Relaxed structures from a DFT study of CH3CC adsorbed on Ru(0001) precovered with 9.8 O per nm²

They can include metastable forms and reference structures, such as a clean host or a free molecule. Learned potentials proposed many of the starting structures, and made any amorphous part.

A slab (C3H3O10Ru64), relaxed in rev-vdW-DF2 with the first 32 atoms held:
80
Lattice="10.8425 0 0 -5.4212 9.3898 0 0 0 22.5" pbc="T T F"
Ru 0 1.565 6
Ru 2.711 1.565 6
Ru 5.421 1.565 6
Ru 8.132 1.565 6
Ru -1.355 3.912 6
Ru 1.355 3.912 6
Ru 4.066 3.912 6
Ru 6.777 3.912 6
Ru -2.711 6.26 6
Ru 0 6.26 6
Ru 2.711 6.26 6
Ru 5.421 6.26 6
Ru -4.066 8.607 6
Ru -1.355 8.607 6
Ru 1.355 8.607 6
Ru 4.066 8.607 6
Ru 1.355 0.783 8.138
Ru 4.066 0.783 8.138
Ru 6.777 0.783 8.138
Ru 9.487 0.783 8.138
Ru 0 3.13 8.138
Ru 2.711 3.13 8.138
Ru 5.421 3.13 8.138
Ru 8.132 3.13 8.138
Ru -1.355 5.477 8.138
Ru 1.355 5.477 8.138
Ru 4.066 5.477 8.138
Ru 6.777 5.477 8.138
Ru -2.711 7.825 8.138
Ru 0 7.825 8.138
Ru 2.711 7.825 8.138
Ru 5.421 7.825 8.138
Ru 2.722 1.571 10.241
Ru -1.358 3.9 10.237
Ru 1.349 3.91 10.239
Ru 5.422 6.248 10.242
Ru 2.709 6.266 10.239
Ru 1.365 8.616 10.238
Ru 0.008 1.578 10.28
Ru 5.408 1.554 10.261
Ru 8.092 1.588 10.259
Ru 4.057 3.918 10.33
Ru 6.779 3.93 10.261
Ru -2.735 6.256 10.258
Ru 0.005 6.258 10.335
Ru -4.068 8.608 10.31
Ru -1.364 8.631 10.258
Ru 4.059 8.594 10.281
Ru 9.472 0.791 12.335
Ru 6.824 0.774 12.421
Ru -0.03 3.15 12.402
Ru 2.707 3.127 12.416
Ru 5.416 3.133 12.411
Ru 8.163 3.092 12.421
Ru -1.337 5.472 12.427
Ru 1.359 5.475 12.394
Ru 4.067 5.482 12.416
Ru -2.676 7.806 12.396
Ru 0.013 7.812 12.428
Ru 2.678 7.841 12.402
Ru 1.312 0.739 12.505
Ru 4.039 0.796 12.481
Ru 6.751 5.493 12.48
Ru 5.437 7.884 12.508
O 5.461 1.595 13.649
O 1.345 3.918 13.644
O 6.77 3.862 13.649
O 2.701 6.266 13.644
O 2.669 1.604 13.691
O -1.34 3.876 13.689
O -2.674 6.281 13.665
O 5.367 6.275 13.692
O -1.358 8.565 13.667
O 1.394 8.613 13.69
C 10.47 0.219 13.871
C -4.707 8.978 14.294
H -3.675 7.512 15.453
C -3.97 8.569 15.505
H -3.052 9.169 15.606
H -4.607 8.729 16.386

A slab (C3H3O10Ru64), relaxed in rev-vdW-DF2 with the first 32 atoms held:
80
Lattice="10.8425 0 0 -5.4212 9.3898 0 0 0 22.5" pbc="T T F"
Ru 0 1.565 6
Ru 2.711 1.565 6
Ru 5.421 1.565 6
Ru 8.132 1.565 6
Ru -1.355 3.912 6
Ru 1.355 3.912 6
Ru 4.066 3.912 6
Ru 6.777 3.912 6
Ru -2.711 6.26 6
Ru 0 6.26 6
Ru 2.711 6.26 6
Ru 5.421 6.26 6
Ru -4.066 8.607 6
Ru -1.355 8.607 6
Ru 1.355 8.607 6
Ru 4.066 8.607 6
Ru 1.355 0.783 8.138
Ru 4.066 0.783 8.138
Ru 6.777 0.783 8.138
Ru 9.487 0.783 8.138
Ru 0 3.13 8.138
Ru 2.711 3.13 8.138
Ru 5.421 3.13 8.138
Ru 8.132 3.13 8.138
Ru -1.355 5.477 8.138
Ru 1.355 5.477 8.138
Ru 4.066 5.477 8.138
Ru 6.777 5.477 8.138
Ru -2.711 7.825 8.138
Ru 0 7.825 8.138
Ru 2.711 7.825 8.138
Ru 5.421 7.825 8.138
Ru -0.002 1.572 10.245
Ru 0.019 6.251 10.247
Ru 2.723 1.555 10.267
Ru 5.405 1.564 10.263
Ru 8.152 1.551 10.265
Ru -1.345 3.918 10.279
Ru 1.347 3.931 10.258
Ru 4.073 3.906 10.32
Ru 6.77 3.926 10.251
Ru 2.698 6.248 10.252
Ru 5.433 6.244 10.251
Ru -2.731 6.264 10.257
Ru -4.078 8.609 10.334
Ru -1.371 8.626 10.26
Ru 1.363 8.595 10.279
Ru 4.066 8.614 10.268
Ru 8.162 3.141 12.34
Ru 1.356 0.771 12.44
Ru 6.813 0.757 12.354
Ru 2.735 3.137 12.437
Ru 5.436 3.128 12.423
Ru -0.053 3.151 12.416
Ru -1.339 5.462 12.408
Ru 4.077 5.454 12.418
Ru -2.729 7.84 12.436
Ru 0.002 7.826 12.412
Ru 4.057 0.788 12.471
Ru 9.412 0.826 12.452
Ru 1.349 5.483 12.452
Ru 6.774 5.467 12.46
Ru 5.454 7.827 12.506
Ru 2.672 7.897 12.472
O 5.517 1.539 13.636
O -0.042 1.6 13.646
O 6.861 3.833 13.648
O 1.348 3.901 13.647
O -2.695 6.253 13.643
O 2.73 6.262 13.639
O 2.707 1.584 13.689
O 5.417 6.207 13.689
O -0.004 6.267 13.665
O -1.348 8.601 13.662
C 4.19 8.63 13.753
C 3.055 9.194 14.202
H 6.883 0.653 15.387
C 7.85 0.148 15.5
H 8.535 0.799 16.067
H 2.279 8.608 16.074

A slab (C3H3O10Ru64), relaxed in rev-vdW-DF2 with the first 32 atoms held:
80
Lattice="10.8425 0 0 -5.4212 9.3898 0 0 0 22.5" pbc="T T F"
Ru 0 1.565 6
Ru 2.711 1.565 6
Ru 5.421 1.565 6
Ru 8.132 1.565 6
Ru -1.355 3.912 6
Ru 1.355 3.912 6
Ru 4.066 3.912 6
Ru 6.777 3.912 6
Ru -2.711 6.26 6
Ru 0 6.26 6
Ru 2.711 6.26 6
Ru 5.421 6.26 6
Ru -4.066 8.607 6
Ru -1.355 8.607 6
Ru 1.355 8.607 6
Ru 4.066 8.607 6
Ru 1.355 0.783 8.138
Ru 4.066 0.783 8.138
Ru 6.777 0.783 8.138
Ru 9.487 0.783 8.138
Ru 0 3.13 8.138
Ru 2.711 3.13 8.138
Ru 5.421 3.13 8.138
Ru 8.132 3.13 8.138
Ru -1.355 5.477 8.138
Ru 1.355 5.477 8.138
Ru 4.066 5.477 8.138
Ru 6.777 5.477 8.138
Ru -2.711 7.825 8.138
Ru 0 7.825 8.138
Ru 2.711 7.825 8.138
Ru 5.421 7.825 8.138
Ru 2.718 1.58 10.238
Ru 8.104 1.587 10.22
Ru -2.718 6.267 10.233
Ru 2.72 6.267 10.238
Ru -1.362 8.608 10.241
Ru 1.364 8.609 10.239
Ru -0.005 1.568 10.308
Ru 5.413 1.564 10.329
Ru -1.371 3.894 10.258
Ru 1.374 3.895 10.26
Ru 4.045 3.909 10.266
Ru 6.792 3.911 10.262
Ru 5.415 6.241 10.283
Ru 0 6.264 10.335
Ru -4.054 8.605 10.278
Ru 4.049 8.616 10.28
Ru 4.065 0.779 12.421
Ru 6.776 0.782 12.412
Ru 5.422 3.119 12.412
Ru 0.006 3.155 12.405
Ru -1.338 5.477 12.421
Ru 1.353 5.484 12.431
Ru 4.085 5.52 12.423
Ru 6.764 5.509 12.417
Ru -2.705 7.775 12.404
Ru 0.008 7.824 12.394
Ru 2.718 7.782 12.402
Ru 5.472 7.832 12.377
Ru 1.325 0.703 12.494
Ru 9.502 0.766 12.466
Ru 2.7 3.09 12.484
Ru 8.131 3.099 12.473
O 4.109 3.922 13.646
O -1.342 8.585 13.645
O 1.362 8.59 13.639
O 2.702 1.505 13.689
O 8.113 1.519 13.683
O -1.313 3.911 13.664
O 1.316 3.915 13.674
O 6.728 3.927 13.654
O -2.706 6.258 13.68
O 2.744 6.286 13.691
C 10.63 0.015 13.834
C -4.663 8.653 14.31
H -3.471 7.321 15.492
C -3.93 8.315 15.542
H -3.128 9.054 15.706
H -4.63 8.364 16.39

A slab (C3H3O10Ru64), relaxed in rev-vdW-DF2 with the first 32 atoms held:
80
Lattice="10.8425 0 0 -5.4212 9.3898 0 0 0 22.5" pbc="T T F"
Ru 0 1.565 6
Ru 2.711 1.565 6
Ru 5.421 1.565 6
Ru 8.132 1.565 6
Ru -1.355 3.912 6
Ru 1.355 3.912 6
Ru 4.066 3.912 6
Ru 6.777 3.912 6
Ru -2.711 6.26 6
Ru 0 6.26 6
Ru 2.711 6.26 6
Ru 5.421 6.26 6
Ru -4.066 8.607 6
Ru -1.355 8.607 6
Ru 1.355 8.607 6
Ru 4.066 8.607 6
Ru 1.355 0.783 8.138
Ru 4.066 0.783 8.138
Ru 6.777 0.783 8.138
Ru 9.487 0.783 8.138
Ru 0 3.13 8.138
Ru 2.711 3.13 8.138
Ru 5.421 3.13 8.138
Ru 8.132 3.13 8.138
Ru -1.355 5.477 8.138
Ru 1.355 5.477 8.138
Ru 4.066 5.477 8.138
Ru 6.777 5.477 8.138
Ru -2.711 7.825 8.138
Ru 0 7.825 8.138
Ru 2.711 7.825 8.138
Ru 5.421 7.825 8.138
Ru 0.005 1.567 10.232
Ru 2.717 1.558 10.25
Ru 4.076 3.91 10.25
Ru 2.711 6.254 10.232
Ru 5.413 1.57 10.292
Ru 8.15 1.559 10.292
Ru -1.356 3.922 10.254
Ru 1.344 3.919 10.326
Ru 6.757 3.916 10.253
Ru 5.412 6.237 10.282
Ru -2.716 6.263 10.259
Ru -0.009 6.255 10.254
Ru -4.051 8.626 10.282
Ru -1.368 8.622 10.253
Ru 1.369 8.595 10.292
Ru 4.05 8.617 10.26
Ru 1.373 0.787 12.396
Ru 6.825 0.755 12.366
Ru -0.007 3.149 12.409
Ru 2.691 3.142 12.419
Ru 8.136 3.133 12.418
Ru 1.335 5.474 12.409
Ru 4.07 5.46 12.396
Ru 6.742 5.527 12.43
Ru -2.77 7.83 12.431
Ru 0 7.819 12.418
Ru 5.453 7.806 12.354
Ru 4.051 0.762 12.474
Ru 9.421 0.761 12.469
Ru 5.431 3.154 12.474
Ru -1.336 5.466 12.508
Ru 2.696 7.892 12.468
O 5.538 1.498 13.637
O 0.005 1.571 13.62
O 2.709 6.252 13.619
O 2.663 1.583 13.684
O -1.342 3.85 13.699
O 4.027 3.945 13.684
O 6.795 3.944 13.661
O -2.801 6.312 13.684
O 0.061 6.28 13.7
O -1.373 8.576 13.661
C 4.316 8.463 13.777
C 3.214 9.1 14.219
H 7.06 0.611 15.383
C 8.005 0.07 15.51
H 8.702 0.7 16.085
H 2.392 8.538 16.083

A slab (C3H3O10Ru64), relaxed in rev-vdW-DF2 with the first 32 atoms held:
80
Lattice="10.8425 0 0 -5.4212 9.3898 0 0 0 22.5" pbc="T T F"
Ru 0 1.565 6
Ru 2.711 1.565 6
Ru 5.421 1.565 6
Ru 8.132 1.565 6
Ru -1.355 3.912 6
Ru 1.355 3.912 6
Ru 4.066 3.912 6
Ru 6.777 3.912 6
Ru -2.711 6.26 6
Ru 0 6.26 6
Ru 2.711 6.26 6
Ru 5.421 6.26 6
Ru -4.066 8.607 6
Ru -1.355 8.607 6
Ru 1.355 8.607 6
Ru 4.066 8.607 6
Ru 1.355 0.783 8.138
Ru 4.066 0.783 8.138
Ru 6.777 0.783 8.138
Ru 9.487 0.783 8.138
Ru 0 3.13 8.138
Ru 2.711 3.13 8.138
Ru 5.421 3.13 8.138
Ru 8.132 3.13 8.138
Ru -1.355 5.477 8.138
Ru 1.355 5.477 8.138
Ru 4.066 5.477 8.138
Ru 6.777 5.477 8.138
Ru -2.711 7.825 8.138
Ru 0 7.825 8.138
Ru 2.711 7.825 8.138
Ru 5.421 7.825 8.138
Ru 5.401 6.246 10.241
Ru -2.708 6.25 10.239
Ru -1.34 8.612 10.231
Ru 1.354 8.602 10.226
Ru -0.005 1.587 10.254
Ru 2.717 1.602 10.251
Ru 5.416 1.563 10.291
Ru 8.107 1.59 10.253
Ru -1.332 3.925 10.253
Ru 1.347 3.892 10.284
Ru 4.035 3.93 10.279
Ru 6.773 3.931 10.294
Ru -0.016 6.269 10.337
Ru 2.72 6.258 10.26
Ru -4.071 8.598 10.308
Ru 4.052 8.586 10.276
Ru 9.433 0.723 12.319
Ru 1.379 0.73 12.405
Ru 4.044 0.772 12.404
Ru 6.798 0.889 12.43
Ru 5.512 3.084 12.44
Ru 8.034 3.11 12.436
Ru -1.364 5.475 12.426
Ru 1.313 5.48 12.43
Ru 6.758 5.545 12.406
Ru -2.664 7.814 12.386
Ru 2.679 7.845 12.379
Ru 0.004 7.852 12.418
Ru 5.412 7.957 12.449
Ru 2.732 3.142 12.507
Ru 4.082 5.515 12.476
Ru -0.031 3.118 12.581
C -0.106 1.417 13.634
O 1.381 8.685 13.643
O 2.728 1.521 13.672
O -1.472 3.935 13.684
O 4.19 3.893 13.665
O 1.345 3.985 13.731
O -2.715 6.279 13.661
O 2.665 6.324 13.655
O 5.445 6.391 13.656
O -1.344 8.61 13.67
O 6.783 2.348 13.834
C -0.043 0.113 14.082
H 5.397 7.886 15.524
C 5.457 8.979 15.479
H -4.431 9.306 15.923
H 10.062 0.028 16.074
